Relaxed structures: P63/mmc Mg(0001) on I4/mcm W2B(101)

7 cells of Mg(0001) on 3 of W2B(101), with [1-100] along [010]; the film is strained by +1.8% and −0.4% in the plane and −0.2% along its normal. The learned potential PET-MAD placed the film on the substrate, for up to three pairs of terminations. DFT then relaxed up to 6 Å on each side of the interface, with the rest of the substrate held and the rest of the film rigid, and the same atoms of each slab alone.

The interface (B21Mg35W42), relaxed in r2SCAN+rVV10:
98
Lattice="-3.3506 4.4143 0 -7.0482 -8.8286 0 0 0 38.4" pbc="T T F"
W -9.347 -4.921 7.448
W -4.764 -4.921 7.448
W -3.532 -0.507 7.448
B -8.275 -2.789 7.557
B -3.692 -2.789 7.557
B -2.46 1.625 7.557
W -7.178 -6.675 7.844
W -5.945 -2.261 7.844
W -4.713 2.154 7.844
W -7.181 -4.295 8.998
W -5.949 0.12 8.998
W -1.365 0.12 8.998
B -9.473 -3.669 9.423
B -4.89 -3.669 9.423
B -3.658 0.745 9.423
W -4.954 -6.046 9.681
W -3.721 -1.631 9.681
W -2.489 2.783 9.681
W -7.272 -6.682 10.897
W -6.04 -2.268 10.897
W -4.807 2.146 10.897
B -6.118 -4.63 11.172
B -4.886 -0.216 11.172
B -0.302 -0.216 11.172
W -8.392 -4.064 11.468
W -3.809 -4.064 11.468
W -2.577 0.35 11.468
W -5.026 -6.11 12.695
W -3.793 -1.695 12.695
W -2.561 2.719 12.695
B -7.317 -5.554 12.983
B -6.085 -1.14 12.983
B -1.502 -1.14 12.983
W -7.399 -7.911 13.271
W -6.166 -3.496 13.271
W -4.934 0.918 13.271
W -8.463 -4.108 14.523
W -3.888 -4.119 14.513
W -2.646 0.31 14.494
B -8.497 -6.448 14.746
B -2.686 -2.029 14.721
B -7.277 -2.038 14.764
W -6.224 -5.928 15.107
W -5.001 -1.522 15.09
W -3.752 2.898 15.093
W -5.05 0.856 16.232
W -7.5 -7.97 16.278
W -6.272 -3.55 16.291
B -2.805 1.362 16.646
B -8.632 -3.039 16.686
B -4.038 -3.041 16.663
W -8.592 -5.406 16.913
W -7.377 -0.956 16.939
W -2.775 -0.988 16.862
W -5.075 -1.503 18.111
B -3.836 0.558 18.149
W -3.845 2.838 18.142
W -6.317 -5.911 18.199
B -9.65 -3.85 18.262
B -5.078 -3.82 18.352
W -7.4 -3.392 18.587
W -2.772 -3.305 18.554
W -1.572 0.912 18.56
Mg -8.839 -5.697 20.151
Mg -7.152 -1.044 20.206
Mg -4.018 0.699 20.502
Mg -6.242 -7.413 20.628
Mg -4.38 -2.406 20.735
Mg -1.624 -0.969 20.745
Mg -6.503 -4.366 20.994
Mg -6.345 0.492 23.024
Mg -1.026 1.158 23.085
Mg -8.513 -4.56 23.237
Mg -5.488 -5.833 23.304
Mg -5.966 -2.624 23.339
Mg -3.456 -0.778 23.263
Mg -3.872 2.366 23.311
Mg -6.182 -7.52 25.81
Mg -6.611 -4.367 25.81
Mg -4.118 -2.475 25.81
Mg -7.04 -1.214 25.81
Mg -1.626 -0.583 25.81
Mg -4.547 0.678 25.81
Mg -2.055 2.57 25.81
Mg -5.511 -5.821 28.398
Mg -8.432 -4.56 28.398
Mg -5.94 -2.668 28.398
Mg -3.447 -0.776 28.398
Mg -6.369 0.485 28.398
Mg -0.955 1.116 28.398
Mg -3.876 2.377 28.398
Mg -6.182 -7.52 31.005
Mg -6.611 -4.367 31.005
Mg -4.118 -2.475 31.005
Mg -7.04 -1.214 31.005
Mg -1.626 -0.583 31.005
Mg -4.547 0.678 31.005
Mg -2.055 2.57 31.005

The strained slab of P63/mmc Mg(0001) alone (Mg35), relaxed in r2SCAN+rVV10:
35
Lattice="-3.3506 4.4143 0 -7.0482 -8.8286 0 0 0 24" pbc="T T F"
Mg -6.167 -7.525 6.808
Mg -6.596 -4.372 6.807
Mg -4.104 -2.483 6.806
Mg -7.025 -1.22 6.808
Mg -1.608 -0.589 6.807
Mg -4.532 0.671 6.812
Mg -2.041 2.565 6.809
Mg -5.499 -5.82 9.415
Mg -8.419 -4.558 9.416
Mg -5.928 -2.667 9.415
Mg -3.437 -0.773 9.413
Mg -6.358 0.488 9.416
Mg -0.943 1.116 9.416
Mg -3.864 2.379 9.416
Mg -6.165 -7.527 11.999
Mg -6.594 -4.374 11.999
Mg -4.101 -2.482 11.999
Mg -7.023 -1.221 11.999
Mg -1.609 -0.591 11.999
Mg -4.53 0.671 11.999
Mg -2.038 2.563 11.999
Mg -5.494 -5.828 14.586
Mg -8.415 -4.567 14.586
Mg -5.923 -2.675 14.586
Mg -3.43 -0.783 14.586
Mg -6.352 0.478 14.586
Mg -0.938 1.109 14.586
Mg -3.859 2.37 14.586
Mg -6.165 -7.527 17.194
Mg -6.594 -4.374 17.194
Mg -4.101 -2.482 17.194
Mg -7.023 -1.221 17.194
Mg -1.609 -0.59 17.194
Mg -4.53 0.671 17.194
Mg -2.038 2.563 17.194
